Relaxed structures from a DFT study of the reaction CH3* + H* → CH4(g) (recombinative desorption) at two top atoms that surface each other across a trough (Ga-CH3 and N-H) on otherwise clean GaN(10-10)

They can include metastable forms and reference structures, such as a clean host or a free molecule. Learned potentials proposed many of the starting structures, and made any amorphous part.

A slab (CGa48H20N48), relaxed in r2SCAN+rVV10 with the first 48 atoms held:
117
Lattice="12.7076 0 0 0 10.3482 0 0 0 25" pbc="T T F"
H 0 4.658 6
H 3.177 4.658 6
H 6.354 4.658 6
H 9.531 4.658 6
H 0 9.832 6
H 3.177 9.832 6
H 6.354 9.832 6
H 9.531 9.832 6
H 0 2.281 6.529
H 3.177 2.281 6.529
H 6.354 2.281 6.529
H 9.531 2.281 6.529
H 0 7.455 6.529
H 3.177 7.455 6.529
H 6.354 7.455 6.529
H 9.531 7.455 6.529
Ga 0 0 7.483
Ga 3.177 0 7.483
Ga 6.354 0 7.483
Ga 9.531 0 7.483
N 0 1.949 7.483
N 3.177 1.949 7.483
N 6.354 1.949 7.483
N 9.531 1.949 7.483
Ga 0 5.174 7.483
Ga 3.177 5.174 7.483
Ga 6.354 5.174 7.483
Ga 9.531 5.174 7.483
N 0 7.123 7.483
N 3.177 7.123 7.483
N 6.354 7.123 7.483
N 9.531 7.123 7.483
Ga 1.589 2.587 8.4
Ga 4.765 2.587 8.4
Ga 7.942 2.587 8.4
Ga 11.119 2.587 8.4
N 1.589 4.536 8.4
N 4.765 4.536 8.4
N 7.942 4.536 8.4
N 11.119 4.536 8.4
Ga 1.589 7.761 8.4
Ga 4.765 7.761 8.4
Ga 7.942 7.761 8.4
Ga 11.119 7.761 8.4
N 1.589 9.71 8.4
N 4.765 9.71 8.4
N 7.942 9.71 8.4
N 11.119 9.71 8.4
N 1.601 1.928 10.225
N 4.765 1.925 10.217
N 7.929 1.928 10.225
N 11.119 1.923 10.222
Ga 1.588 5.124 10.244
Ga 4.765 5.124 10.243
Ga 7.943 5.125 10.244
Ga 11.119 5.129 10.245
N 1.584 7.097 10.218
N 4.765 7.098 10.218
N 7.947 7.097 10.218
N 11.119 7.098 10.22
Ga 1.588 10.319 10.244
Ga 4.765 10.324 10.233
Ga 7.943 10.319 10.244
Ga 11.119 10.31 10.249
Ga 0.007 2.583 11.109
Ga 9.524 2.582 11.109
N 3.175 4.525 11.147
N 6.356 4.525 11.147
Ga 3.172 7.752 11.089
Ga 6.359 7.752 11.089
Ga 9.533 7.762 11.104
Ga 12.706 7.762 11.104
Ga 3.204 2.589 11.154
Ga 6.327 2.589 11.154
N 9.532 4.52 11.16
N 12.706 4.52 11.16
N 0.005 9.698 11.171
N 3.191 9.691 11.173
N 6.339 9.691 11.173
N 9.526 9.698 11.171
Ga 3.122 0.012 13.031
Ga 6.409 0.012 13.031
N 3.201 1.926 13.005
N 6.329 1.926 13.005
N 9.532 1.904 13.003
N 12.706 1.904 13.003
N -0.001 7.077 12.993
N 3.159 7.07 12.978
N 6.372 7.07 12.978
N 9.532 7.077 12.993
Ga 0.005 5.125 13.083
Ga 3.198 5.087 13.071
Ga 6.333 5.087 13.071
Ga 9.526 5.125 13.083
Ga 9.534 10.311 13.1
Ga 12.705 10.311 13.1
Ga 1.605 2.719 13.631
Ga 7.925 2.719 13.632
Ga 11.119 2.73 13.636
Ga 4.765 7.763 13.607
Ga 1.581 7.896 13.626
Ga 7.95 7.897 13.626
Ga 11.119 7.892 13.634
N 1.591 4.513 13.879
N 4.765 4.532 13.88
N 7.94 4.513 13.879
N 11.119 4.521 13.888
N 4.765 9.635 13.873
N 1.599 9.687 13.907
N 7.932 9.687 13.907
N 11.119 9.682 13.902
Ga 4.765 2.659 14.085
H 4.765 9.924 14.851
C 4.765 1.852 15.888
H 3.879 1.234 16.068
H 5.653 1.238 16.069
H 4.762 2.648 16.634
